Relaxed structures: P21/m Zn3Mo2O9(10-2) on R-3c Al2O3(01-12)

1 cell of Zn3Mo2O9(10-2) on 4 of Al2O3(01-12), with [010] along [20-2-1]; the film is strained by +3.8% and −4.2% in the plane and +0.3% along its normal. The learned potential PET-MAD placed the film on the substrate, for up to three pairs of terminations. DFT then relaxed up to 6 Å on each side of the interface, with the rest of the substrate held and the rest of the film rigid, and the same atoms of each slab alone.

The interface (80 Al, 20 Mo, 210 O and 30 Zn atoms), relaxed in r2SCAN+rVV10:
340
Lattice="4.7491 5.1145 0 -9.4981 10.229 0 0 0 51.2" pbc="T T F"
O -0.766 3.575 6.763
O -1.608 6.132 6.762
O 3.141 6.132 6.762
O -5.515 8.689 6.763
O -0.766 8.689 6.763
O -6.357 11.246 6.762
O -1.608 11.246 6.762
O -5.515 13.804 6.763
Al -2.239 2.68 7.171
Al -0.135 5.237 7.17
Al 4.614 5.237 7.17
Al -6.988 7.795 7.171
Al -2.239 7.795 7.171
Al -4.884 10.352 7.17
Al -0.135 10.352 7.17
Al -6.988 12.909 7.171
O 0.93 1.597 7.676
O -3.304 4.154 7.677
O 1.445 4.154 7.677
O -3.819 6.712 7.676
O 0.93 6.712 7.676
O -8.053 9.268 7.677
O -3.304 9.268 7.677
O -3.819 11.826 7.676
Al 0.019 3.032 8.452
Al -2.392 5.589 8.451
Al 2.357 5.589 8.451
Al -4.731 8.146 8.452
Al 0.019 8.146 8.452
Al -7.141 10.703 8.451
Al -2.392 10.703 8.451
Al -4.731 13.261 8.452
O -1.639 2.291 8.901
O -0.735 4.849 8.902
O 4.014 4.849 8.902
O -6.388 7.406 8.901
O -1.639 7.406 8.901
O -5.484 9.964 8.902
O -0.735 9.964 8.902
O -6.388 12.521 8.901
O 0.736 3.118 10.178
O -3.111 5.676 10.177
O 1.638 5.676 10.177
O -4.013 8.232 10.178
O 0.736 8.232 10.178
O -7.86 10.791 10.177
O -3.111 10.791 10.177
O -4.013 13.347 10.178
Al -0.001 4.905 10.565
Al -2.373 7.463 10.563
Al 2.376 7.463 10.563
Al -4.75 10.02 10.565
Al -0.001 10.02 10.565
Al -7.122 12.577 10.563
Al -2.373 12.577 10.563
Al -4.75 15.134 10.565
O -0.92 1.233 11.271
O -1.454 3.791 11.271
O 3.295 3.791 11.271
O -5.669 6.348 11.271
O -0.92 6.348 11.271
O -6.203 8.905 11.271
O -1.454 8.905 11.271
O -5.669 11.462 11.271
Al 0 2.676 11.979
Al -2.374 5.233 11.979
Al 2.375 5.233 11.979
Al -4.749 7.79 11.979
Al 0 7.79 11.979
Al -7.124 10.348 11.979
Al -2.374 10.348 11.979
Al -4.749 12.905 11.979
O 1.647 1.909 12.335
O -4.022 4.466 12.335
O 0.727 4.466 12.335
O -3.102 7.023 12.335
O 1.647 7.023 12.335
O -8.771 9.58 12.335
O -4.022 9.58 12.335
O -3.102 12.138 12.335
O -0.727 2.763 13.68
O -1.647 5.32 13.68
O 3.102 5.32 13.68
O -5.476 7.878 13.68
O -0.727 7.878 13.68
O -6.396 10.435 13.68
O -1.647 10.435 13.68
O -5.476 12.992 13.68
Al 0 4.553 14.035
Al -2.374 7.11 14.035
Al 2.375 7.11 14.035
Al -4.749 9.668 14.035
Al 0 9.668 14.035
Al -7.124 12.225 14.035
Al -2.374 12.225 14.035
Al -4.749 14.782 14.035
O 1.454 3.438 14.743
O -3.829 5.995 14.743
O 0.92 5.995 14.743
O -3.295 8.553 14.743
O 1.454 8.553 14.743
O -8.578 11.11 14.743
O -3.829 11.11 14.743
O -3.295 13.667 14.743
Al 0 2.323 15.451
Al -2.375 4.881 15.451
Al 2.375 4.881 15.451
Al -4.749 7.438 15.451
Al 0 7.438 15.451
Al -7.124 9.995 15.451
Al -2.374 9.995 15.451
Al -4.749 12.552 15.451
O -0.727 4.114 15.806
O -1.647 6.671 15.806
O 3.102 6.671 15.806
O -5.476 9.228 15.806
O -0.727 9.228 15.806
O -6.396 11.785 15.806
O -1.647 11.785 15.806
O -5.476 14.343 15.806
O 0.727 2.411 17.152
O -3.102 4.968 17.152
O 1.647 4.968 17.152
O -4.022 7.525 17.152
O 0.727 7.525 17.152
O -7.851 10.082 17.152
O -3.102 10.082 17.152
O -4.022 12.64 17.152
Al 0 4.201 17.507
Al -2.374 6.758 17.507
Al 2.375 6.758 17.507
Al -4.749 9.315 17.507
Al 0 9.315 17.507
Al -7.124 11.873 17.507
Al -2.374 11.873 17.507
Al -4.749 14.43 17.507
O -1.452 3.084 18.216
O -0.921 5.636 18.212
O 3.834 5.646 18.207
O -6.203 8.202 18.2
O -1.453 8.192 18.208
O -5.669 10.761 18.203
O -0.92 10.754 18.198
O -6.202 13.32 18.206
Al 0.001 1.976 18.933
Al -2.378 4.516 18.934
Al 2.378 4.536 18.923
Al -4.75 7.074 18.911
Al -0.001 7.073 18.939
Al -7.122 9.646 18.909
Al -2.371 9.635 18.905
Al -4.747 12.207 18.908
O 0.736 3.764 19.31
O -3.111 6.302 19.29
O 1.654 6.316 19.303
O -4.015 8.867 19.277
O 0.725 8.859 19.315
O -7.852 11.436 19.306
O -3.104 11.443 19.276
O -4.008 13.998 19.304
O -0.715 2.036 20.616
O -1.659 4.596 20.635
O 3.141 4.619 20.598
O -5.473 7.147 20.59
O -0.728 7.09 20.622
O -6.389 9.707 20.577
O -1.665 9.699 20.573
O -5.471 12.293 20.577
Al 0.012 3.873 21.037
Al -2.378 6.352 20.99
Al 2.38 6.408 21.027
Al -4.734 8.95 20.967
Al -0.03 8.936 21.033
Al -7.115 11.545 21.015
Al -2.38 11.503 20.979
Al -4.713 14.095 21.027
O -3.302 7.788 21.739
O -3.839 10.421 21.683
O 1.486 2.738 21.779
O -3.808 5.254 21.784
O 0.974 5.278 21.779
O 1.448 7.805 21.789
O -8.543 10.411 21.815
O -3.275 12.967 21.794
Al 2.52 4.218 22.311
Al -7.002 9.362 22.31
Al -4.844 11.894 22.299
Al -0.052 1.69 22.38
Al -2.346 4.101 22.444
Al -4.783 6.719 22.368
Al -2.337 9.259 22.354
Al -0.043 6.787 22.468
O -1.622 11.001 22.641
O -0.694 3.369 22.716
O -0.794 8.449 22.668
O -5.484 8.472 22.688
O -6.325 11.014 22.705
O -5.488 13.565 22.738
O 3.184 5.904 22.799
O -1.616 5.828 22.85
O -3.239 9.419 24.033
O 0.267 6.387 24.242
O -2.561 3.996 24.332
O -4.624 6.816 24.316
Zn -1.853 11.022 24.534
Mo -1.228 5.288 24.797
Mo -4.643 8.582 24.768
O -6.161 9.475 24.946
O 1.167 2.032 24.985
O -3.297 12.193 24.971
Zn 1.73 7.266 25.141
O -0.908 9.546 25.291
Zn -0.357 1.201 25.646
Zn 1.789 3.765 25.743
Zn -7.007 11.039 25.702
O -0.207 4.287 25.791
O -2.052 6.323 25.93
O 2.641 5.655 25.954
O -5.927 12.791 26.018
O -8.737 9.728 26.052
Mo -4.192 13.095 26.221
O -4.188 8.461 26.463
O 1.045 8.108 26.804
Mo -0.295 9.257 26.889
Zn -3.094 7.125 27.375
O -4.6 5.713 27.585
O -6.413 10.417 27.561
O -0.395 1.893 27.739
O 1.663 3.896 27.814
O -1.657 8.621 27.83
O -3.644 12.554 27.786
Zn 2.816 5.615 27.987
Mo 0.202 3.306 28.657
O -0.98 4.6 28.716
Mo -5.881 9.878 29.14
O 3.942 4.493 29.235
O 1.895 6.759 29.259
O -3.198 7.073 29.311
O -6.111 8.129 29.4
O -4.14 10.188 29.37
Zn -2.967 11.887 29.532
Zn -4.823 6.244 29.77
Zn -2.455 8.809 29.769
Zn -1.935 5.726 30.002
O -3.541 4.37 30.132
O -0.763 7.425 30.165
O -1.707 10.541 30.23
O 0.652 2.889 30.304
O -6.772 10.813 30.334
Mo 0.968 7.747 30.383
O -3.904 13.032 30.832
Mo -5.137 14.281 30.883
Zn -7.785 11.985 31.516
O -1.326 4.97 31.707
O 0.194 0.342 31.798
O 2.971 3.408 31.788
O -4.829 6.753 31.914
O -2.861 8.804 31.921
O 1.432 7.247 31.999
Zn -1.601 10.455 32.194
Mo -4.252 8.161 32.825
O -5.48 9.416 32.871
Mo -0.859 4.466 33.321
O -0.542 9.323 33.404
O -2.615 11.63 33.371
O 0.873 4.788 33.539
O -7.683 11.903 33.48
O -1.097 2.73 33.569
Zn 2.047 6.488 33.701
Zn 0.19 0.844 33.939
Zn 2.559 3.41 33.938
Zn -6.419 10.556 34.17
O -8.025 9.2 34.301
O -5.248 12.255 34.334
O 3.306 5.142 34.399
O -1.759 5.414 34.502
O -3.832 7.719 34.473
Mo -3.516 12.577 34.552
O 1.11 7.633 35
Mo -0.123 8.881 35.052
Zn -2.771 6.586 35.685
O -5.811 9.799 35.876
O -4.291 5.171 35.967
O -1.514 8.238 35.957
O 0.185 1.354 36.083
O 2.152 3.405 36.089
O -3.052 12.077 36.168
Zn 3.412 5.056 36.362
Mo 0.762 2.762 36.994
O -0.466 4.017 37.04
O 2.398 6.231 37.539
Mo -5.344 9.296 37.49
O -2.669 6.503 37.649
O -5.027 14.152 37.572
O -5.582 7.56 37.738
O -3.611 9.618 37.708
Zn -2.438 11.317 37.87
Zn -4.294 5.674 38.108
Zn -1.926 8.24 38.107
Zn -1.406 5.156 38.339
O -3.012 3.8 38.47
O -0.234 6.856 38.502
O 1.181 2.319 38.642
O -1.179 9.972 38.568
Mo 1.497 7.177 38.721
O -6.244 10.244 38.671
O -3.358 12.444 39.155
Mo -4.572 13.704 39.198
Zn -7.265 11.44 39.84
O -0.797 4.42 40.046
O -8.729 10 40.104
O -5.961 13.044 40.083
O -4.271 6.194 40.227
O 1.974 6.661 40.32
O -2.297 8.226 40.282
Zn -1.059 9.907 40.562
Mo -3.737 7.626 41.119
O -4.921 8.943 41.108
Mo -0.301 3.873 41.639
O -2.077 11.216 41.599
O -7.198 11.446 41.835
O -0.516 2.133 41.865
O 1.428 4.185 41.858
O -0.113 8.886 41.931
Zn 2.61 5.918 42.085
Zn -8.759 10.414 42.212
Zn -6.323 13.156 42.172
Zn -5.842 10.126 42.284
O 3.873 4.579 42.693
O -3.404 7.182 42.776
O -7.309 8.791 42.765
O -4.675 11.67 42.8
O -1.186 4.789 42.852
Mo -2.895 12.104 42.886
O 1.616 7.092 43.271
Mo 0.38 8.314 43.521
Zn -2.297 6.003 43.87
O -0.99 7.464 44.308
O -2.266 11.536 44.344
O -3.636 4.595 44.374

The strained slab of P21/m Zn3Mo2O9(10-2) alone (20 Mo, 90 O and 30 Zn atoms), relaxed in r2SCAN+rVV10:
140
Lattice="4.7491 5.1145 0 -9.4981 10.229 0 0 0 34.56" pbc="T T F"
O -5.449 7.342 6.824
O -2.029 5.503 6.857
O -3.34 9.57 6.916
Zn -2.037 11.045 7.332
Mo -4.723 8.732 7.691
O -5.956 9.956 7.932
Mo -1.446 4.946 8.34
O -0.938 9.875 8.449
O -3.123 12.259 8.38
O 1.285 2.238 8.51
O -1.777 3.148 8.469
O 0.334 5.36 8.465
Zn -0.318 1.508 9.008
Zn 1.976 3.889 9.043
Zn 1.511 6.919 8.96
Zn -6.95 11.133 9.12
O -4.244 8.154 9.284
O -5.759 12.856 9.346
O 2.865 5.597 9.381
O -8.577 9.805 9.353
O -2.294 5.84 9.602
Mo -4.033 13.175 9.577
O 0.577 8.108 10.124
Mo -0.607 9.426 10.106
Zn -3.286 7.148 10.661
O -2.058 8.84 10.935
O -6.309 10.39 10.88
O -4.827 5.74 11.007
O -0.356 1.943 11.104
O 1.625 3.994 11.128
O -3.556 12.643 11.18
Zn 2.932 5.602 11.377
Mo 0.231 3.349 12.019
O -0.98 4.615 12.047
Mo -5.838 9.882 12.486
O 3.98 4.501 12.575
O 1.927 6.788 12.571
O -3.16 7.081 12.651
O -6.074 8.138 12.741
O -4.103 10.196 12.711
Zn -2.929 11.896 12.872
Zn -4.786 6.252 13.111
Zn -2.417 8.818 13.11
Zn -1.897 5.734 13.342
O -3.503 4.378 13.473
O -0.726 7.434 13.505
O 0.69 2.897 13.645
O -1.67 10.55 13.57
Mo 1.006 7.755 13.723
O -6.735 10.822 13.674
O -3.866 13.041 14.172
Mo -5.099 14.289 14.224
Zn -7.747 11.993 14.857
O -1.289 4.978 15.048
O 0.231 0.35 15.139
O 3.009 3.416 15.129
O -4.792 6.761 15.255
O 1.47 7.255 15.34
O -2.824 8.812 15.261
Zn -1.564 10.463 15.534
Mo -4.214 8.169 16.166
O -5.442 9.425 16.212
Mo -0.822 4.475 16.662
O -0.505 9.331 16.744
O -2.578 11.639 16.711
O -7.645 11.911 16.82
O -1.06 2.738 16.91
O 0.911 4.797 16.88
Zn 2.084 6.496 17.041
Zn 0.228 0.853 17.28
Zn 2.596 3.419 17.279
Zn -6.382 10.564 17.511
O -7.988 9.208 17.642
O 3.344 5.151 17.739
O -5.21 12.263 17.674
O -1.721 5.422 17.843
O -3.795 7.727 17.814
Mo -3.479 12.585 17.892
O 1.147 7.641 18.341
Mo -0.086 8.89 18.393
Zn -2.733 6.594 19.026
O -5.773 9.808 19.217
O -4.253 5.18 19.307
O -1.476 8.246 19.297
O 0.222 1.362 19.424
O 2.19 3.413 19.43
O -3.015 12.085 19.509
Zn 3.45 5.064 19.703
Mo 0.799 2.77 20.335
O -0.429 4.026 20.38
Mo -5.306 9.305 20.831
O 2.436 6.239 20.88
O -4.989 14.161 20.913
O -2.632 6.512 20.989
O -3.574 9.627 21.049
O -5.545 7.568 21.079
Zn -2.401 11.326 21.21
Zn -4.257 5.682 21.448
Zn -1.889 8.248 21.447
Zn -1.368 5.165 21.68
O -2.974 3.809 21.811
O -0.197 6.864 21.843
O -1.141 9.98 21.908
O 1.219 2.328 21.983
O -6.206 10.252 22.012
Mo 1.535 7.186 22.061
O -3.32 12.453 22.496
Mo -4.534 13.713 22.538
Zn -7.228 11.449 23.181
O -0.76 4.428 23.387
O -8.692 10.008 23.445
O -5.924 13.052 23.424
O -4.234 6.202 23.568
O -2.26 8.234 23.622
O 2.011 6.669 23.661
Zn -1.022 9.916 23.903
O -4.884 8.951 24.448
Mo -3.699 7.635 24.459
O -2.04 11.224 24.94
Mo -0.263 3.881 24.979
O -0.478 2.142 25.205
O 1.466 4.193 25.199
O -7.16 11.454 25.176
O -0.075 8.895 25.271
Zn 2.648 5.926 25.425
Zn -6.285 13.165 25.512
Zn -5.804 10.134 25.625
Zn -8.721 10.423 25.553
O 3.911 4.587 26.033
O -3.367 7.191 26.117
O -7.271 8.8 26.106
O -4.638 11.679 26.14
O -1.148 4.798 26.193
Mo -2.858 12.112 26.227
O 1.653 7.101 26.612
Mo 0.417 8.322 26.862
Zn -2.259 6.011 27.211
O -0.953 7.473 27.648
O -3.598 4.603 27.715
O -2.228 11.545 27.684
